Relaxed surfaces of CuGaS2 (I-42d)

Miller indices refer to the conventional cell with roughly a = 5.3 Å, c = 10.5 Å. A slab's termination, or an adsorbate's site, needn't be the most stable one. Unless it was free, the lattice is the bulk crystal's, which may come from another functional.

A (001) slab with S4 beyond the crystal's formula (Cu4Ga4S12), relaxed in r2SCAN:
20
Lattice="5.3193 0 0 0 5.3193 0 0 0 29.9084" pbc="T T F"
S 2.661 0.137 8.595
S 3.87 1.408 9.718
S 1.447 4.188 9.717
Ga 0 0.139 10.973
Cu 2.659 2.798 11.029
S 1.309 1.47 12.324
S 4.011 4.125 12.323
Cu 2.66 0.138 13.621
Ga 0 2.798 13.65
S 3.989 1.462 14.954
S 1.33 4.133 14.954
Cu 0 0.138 16.287
Ga 2.66 2.798 16.258
S 1.351 1.47 17.584
S 3.968 4.125 17.585
Ga 2.66 0.139 18.936
Cu 0 2.798 18.88
S 4.109 1.408 20.191
S 1.212 4.188 20.191
S 5.318 0.137 21.313

A (001) slab with Cu4S4 beyond the crystal's formula (Cu10Ga6S16, net moment 0.3 μB), relaxed in r2SCAN:
32
Lattice="5.3193 0 0 0 10.6385 0 0 0 27.2803" pbc="T T F"
Cu 2.642 0.045 8.298
S 1.067 1.491 8.316
S 4.194 9.205 8.33
Ga 5.301 0.018 9.643
Cu 2.343 2.21 9.961
Cu 3.002 8.391 10.012
S 1.343 3.982 10.91
S 4.003 6.611 10.911
S 4.035 1.363 11.138
S 1.295 9.334 11.123
Ga 2.7 5.27 12.17
Cu 0.13 2.792 12.336
Cu 5.216 7.882 12.272
Ga 2.635 0.054 12.419
S 4.016 3.989 13.64
S 1.314 6.594 13.554
S 4.012 9.309 13.64
S 1.314 1.385 13.727
Cu 0.13 5.187 14.944
Ga 2.635 7.925 14.861
Cu 5.216 0.097 15.008
Ga 2.7 2.709 15.111
S 4.035 6.615 16.142
S 1.295 9.283 16.157
S 4.003 1.368 16.369
S 1.343 3.997 16.37
Cu 2.343 5.769 17.319
Cu 3.002 10.226 17.268
Ga 5.301 7.961 17.637
S 1.067 6.488 18.964
Cu 2.642 7.934 18.983
S 4.194 9.413 18.951

A (001) slab with S6 beyond the crystal's formula (Cu8Ga8S22), relaxed in r2SCAN:
38
Lattice="5.3193 0 0 0 10.6385 0 0 0 29.9084" pbc="T T F"
S 0.068 2.654 8.647
S 0.876 7.258 9.722
S 4.593 8.702 9.723
S 1.314 1.418 9.764
S 4.147 3.903 9.76
Cu 2.736 7.978 10.949
Cu 2.73 2.664 11.032
Ga 0.039 5.469 10.989
Ga 0.109 10.488 10.998
S 4.08 1.256 12.27
S 1.376 4.067 12.273
S 3.98 6.654 12.377
S 1.493 9.296 12.377
Cu 0.049 2.678 13.558
Cu 0.095 7.957 13.636
Ga 2.768 0.019 13.669
Ga 2.696 5.3 13.667
S 1.383 1.361 14.909
S 4.064 3.989 14.954
S 1.383 6.618 14.999
S 4.103 9.309 14.954
Ga 2.696 2.679 16.241
Ga 2.768 7.96 16.239
Cu 0.095 0.022 16.272
Cu 0.049 5.301 16.35
S 3.98 1.325 17.532
S 1.493 9.321 17.532
S 1.376 3.912 17.636
S 4.08 6.723 17.639
Ga 0.039 2.51 18.92
Cu 2.73 5.315 18.877
Ga 0.109 8.129 18.91
Cu 2.736 0.001 18.959
S 4.147 4.076 20.148
S 1.314 6.561 20.144
S 0.876 0.721 20.187
S 4.593 9.915 20.185
S 0.068 5.325 21.262

A (001) slab with Ga4S8 beyond the crystal's formula (Cu8Ga12S24), relaxed in r2SCAN:
44
Lattice="5.3193 0 0 0 10.6385 0 0 0 29.9084" pbc="T T F"
S 1.909 0.717 7.094
S 3.41 9.922 7.094
Ga 2.428 2.022 8.829
Ga 2.891 8.617 8.829
S 1.37 3.846 9.57
S 3.949 6.793 9.57
S 4.222 1.203 9.79
S 1.097 9.436 9.79
Cu 2.66 5.319 10.839
Cu 2.66 0 10.992
Ga 0.027 2.707 11.056
Ga 5.292 7.931 11.056
S 3.976 4.048 12.281
S 1.344 6.59 12.281
S 1.354 1.355 12.374
S 3.965 9.283 12.374
Ga 0 0 13.647
Cu 2.697 2.706 13.637
Ga 0 5.319 13.636
Cu 2.622 7.932 13.637
S 3.989 1.345 14.954
S 1.33 3.996 14.954
S 3.989 6.643 14.954
S 1.33 9.293 14.954
Ga 2.66 0 16.261
Cu 5.282 2.706 16.271
Ga 2.66 5.319 16.273
Cu 0.037 7.932 16.271
S 1.306 1.355 17.534
S 4.013 9.283 17.534
S 4.003 4.048 17.627
S 1.316 6.59 17.627
Cu 0 0 18.917
Ga 2.632 2.707 18.853
Ga 2.687 7.931 18.853
Cu 0 5.319 19.069
S 3.757 1.203 20.119
S 1.562 9.436 20.119
S 1.29 3.846 20.338
S 4.029 6.793 20.338
Ga 0.232 2.022 21.079
Ga 5.088 8.617 21.079
S 0.751 0.717 22.815
S 4.569 9.922 22.815

A (001) slab with Cu2S2 beyond the crystal's formula (Cu6Ga4S10, net moment 1.8 μB), relaxed in r2SCAN:
20
Lattice="5.3193 0 0 0 5.3193 0 0 0 27.2803" pbc="T T F"
Cu 0 2.66 8.096
S 3.854 1.168 8.367
S 1.466 4.152 8.367
Ga 0 0 9.61
Cu 2.66 2.66 9.597
S 1.334 1.327 11.026
S 3.985 3.992 11.026
Cu 2.66 0 12.314
Ga 0 2.66 12.306
S 3.989 1.325 13.64
S 1.33 3.995 13.64
Cu 0 0 14.966
Ga 2.66 2.66 14.975
S 1.325 1.327 16.255
S 3.994 3.992 16.255
Ga 2.66 0 17.67
Cu 0 2.66 17.684
S 4.125 1.168 18.914
S 1.194 4.152 18.914
Cu 2.66 2.66 19.184

A (001) slab with Cu2S4 beyond the crystal's formula (Cu12Ga10S24), relaxed in r2SCAN:
46
Lattice="5.3193 0 0 0 10.6385 0 0 0 29.9084" pbc="T T F"
S 0.781 1.888 7.179
S 4.538 3.431 7.179
Ga 2.66 2.66 8.469
Cu 0.354 0.424 8.772
Cu 4.965 4.895 8.772
S 3.969 6.67 9.559
S 1.351 9.287 9.559
S 3.877 1.269 9.863
S 1.442 4.051 9.863
Ga 0 7.979 10.792
Ga 0 2.66 11.053
Cu 2.815 5.467 11.051
Cu 2.504 10.49 11.051
S 1.333 6.709 12.295
S 3.987 9.249 12.295
S 1.316 1.317 12.376
S 4.003 4.003 12.376
Ga 0.052 5.37 13.618
Cu 2.66 7.979 13.641
Ga 5.267 10.588 13.618
Cu 2.66 2.66 13.661
S 3.986 1.32 14.955
S 1.333 3.999 14.955
S 3.993 6.64 14.953
S 1.326 9.318 14.953
Cu 0 7.979 16.248
Ga 2.608 0.05 16.291
Cu 0 2.66 16.267
Ga 2.712 5.269 16.291
S 1.344 6.636 17.532
S 3.976 9.322 17.532
S 1.327 1.389 17.613
S 3.992 3.93 17.613
Cu 5.164 0.148 18.857
Cu 0.156 5.171 18.857
Ga 2.66 7.979 18.856
Ga 2.66 2.66 19.117
S 4.102 6.588 20.045
S 1.218 9.37 20.045
S 4.01 1.351 20.349
S 1.309 3.968 20.349
Cu 2.305 5.744 21.136
Cu 3.014 10.214 21.136
Ga 0 7.979 21.439
S 1.879 7.207 22.73
S 3.441 8.75 22.73

A (001) slab with Cu2 beyond the crystal's formula (Cu10Ga8S16, net moment 0.5 μB), relaxed in r2SCAN:
34
Lattice="5.3193 0 0 0 10.6385 0 0 0 27.2803" pbc="T T F"
S 4.376 9.135 8.245
Cu 2.813 10.588 8.215
S 1.351 1.499 8.391
Ga 0.138 10.633 9.542
Ga 4.459 4.41 9.798
Cu 2.648 2.621 9.91
Cu 3.093 8.409 9.898
S 4.076 1.266 11.035
S 1.279 4.036 10.997
S 3.956 6.571 10.959
S 1.352 9.26 11.036
Cu 5.314 2.7 12.326
Ga 2.581 5.384 12.325
Cu 5.265 7.922 12.269
Ga 2.667 10.618 12.315
S 1.282 1.3 13.607
S 3.924 3.989 13.64
S 4.015 9.309 13.64
S 1.282 6.679 13.673
Cu 5.265 0.057 15.011
Ga 2.581 2.595 14.955
Cu 5.314 5.279 14.954
Ga 2.667 8 14.966
S 4.076 6.713 16.245
S 1.352 9.357 16.244
S 3.956 1.408 16.321
S 1.279 3.943 16.283
Cu 2.648 5.358 17.371
Cu 3.093 10.208 17.382
Ga 4.459 3.569 17.483
Ga 0.138 7.984 17.739
S 1.351 6.479 18.889
S 4.376 9.483 19.035
Cu 2.813 8.03 19.065

A (001) slab with Cu2 beyond the crystal's formula (Cu12Ga10S20), relaxed in r2SCAN:
42
Lattice="5.3193 0 0 0 10.6385 0 0 0 27.2803" pbc="T T F"
Ga 1.831 9.82 7.058
Cu 0.166 8.145 7.903
Cu 5.318 2.693 8.063
S 3.827 4.162 8.27
S 1.531 6.557 8.309
S 1.505 1.25 8.355
S 3.847 9.411 8.45
Cu 0.057 5.312 9.524
Ga 2.789 2.719 9.62
Cu 0.052 0.03 9.656
Ga 2.663 7.884 9.719
S 4.026 1.333 11.029
S 1.36 3.998 10.98
S 4.058 6.609 11.03
S 1.36 9.303 11.038
Cu 2.697 0.002 12.325
Ga 0.05 2.668 12.305
Cu 2.682 5.3 12.307
Ga 0.026 7.977 12.33
S 1.37 1.33 13.64
S 4.019 3.984 13.632
S 1.375 6.649 13.64
S 4.019 9.314 13.649
Cu 2.697 2.658 14.955
Ga 0.026 5.321 14.951
Cu 2.682 7.999 14.973
Ga 0.05 10.631 14.976
S 1.36 3.995 16.242
S 4.026 1.327 16.252
S 4.058 6.689 16.251
S 1.36 9.3 16.301
Cu 0.052 2.629 17.624
Ga 2.663 5.414 17.561
Ga 2.789 10.579 17.661
Cu 0.057 7.986 17.757
S 3.847 3.887 18.83
S 1.505 1.41 18.925
S 1.531 6.741 18.972
S 3.827 9.137 19.011
Cu 5.318 10.605 19.218
Cu 0.166 5.153 19.378
Ga 1.831 3.479 20.222

A (001) slab with Ga4S6 beyond the crystal's formula (Cu6Ga10S18), relaxed in r2SCAN:
34
Lattice="5.3193 0 0 0 10.6385 0 0 0 27.2803" pbc="T T F"
S 1.554 7.77 7.782
Ga 2.125 9.911 7.947
S 1.372 1.385 8.127
S 4.187 9.545 8.633
Ga 2.886 7.924 9.625
Cu 0.302 0.199 9.848
Ga 2.201 2.031 10.136
S 4.037 6.493 10.908
S 1.326 3.915 10.96
S 4.105 1.341 11.103
S 1.433 9.223 11.06
Ga 5.279 7.891 12.226
Cu 2.645 0.054 12.301
Cu 2.622 5.316 12.291
Ga 5.311 2.816 12.431
S 1.294 1.33 13.64
S 1.298 6.649 13.64
S 3.95 9.232 13.572
S 3.95 4.066 13.708
Ga 5.311 10.482 14.85
Cu 2.645 2.605 14.979
Cu 2.622 7.983 14.989
Ga 5.279 5.407 15.055
S 4.105 1.319 16.177
S 1.433 4.075 16.221
S 1.326 9.383 16.32
S 4.037 6.805 16.372
Ga 2.201 0.628 17.144
Cu 0.302 2.46 17.432
Ga 2.886 5.374 17.655
S 4.187 3.753 18.647
S 1.372 1.275 19.154
Ga 2.125 3.387 19.333
S 1.554 5.528 19.499

A (001) slab with Ga8S12 beyond the crystal's formula (Cu6Ga14S24), relaxed in r2SCAN:
44
Lattice="7.5226 0 0 0 7.5226 0 0 0 29.9084" pbc="T T F"
S 6.353 2.998 7.691
Ga 7.12 0.969 8.032
S 5.171 7.347 8.248
S 2.666 3.372 8.286
S 1.462 0.005 8.452
Ga 4.499 2.213 8.638
Ga 1.819 1.876 9.746
Ga 5.557 6.132 10.123
S 0.019 5.591 10.896
S 3.765 1.853 11.031
S 7.466 1.909 11.025
S 3.618 5.654 11.05
Cu 7.426 7.466 12.212
Cu 3.694 3.765 12.329
Ga 7.409 3.775 12.312
Ga 3.702 7.492 12.387
S 1.779 0.023 13.621
S 1.791 3.772 13.628
S 5.608 0.002 13.652
S 5.561 3.763 13.663
Ga 1.812 5.659 14.934
Cu 1.79 1.892 14.955
Ga 5.589 1.882 14.974
Cu 5.587 5.65 14.954
S 3.702 5.682 16.244
S 3.68 1.857 16.264
S 7.452 1.865 16.304
S 7.463 5.633 16.257
Ga 3.735 3.776 17.51
Cu 7.459 3.771 17.594
Ga 7.45 7.477 17.609
Cu 3.757 7.506 17.678
S 1.801 0.017 18.885
S 5.564 3.689 18.859
S 1.856 3.84 18.875
S 5.625 0.087 19.011
Ga 5.085 5.626 19.789
Ga 1.834 1.896 20.161
Ga 1.489 4.573 21.272
S 3.697 1.537 21.462
S 0.329 2.739 21.614
S 3.873 5.245 21.667
Ga 2.728 7.195 21.876
S 0.699 6.427 22.214
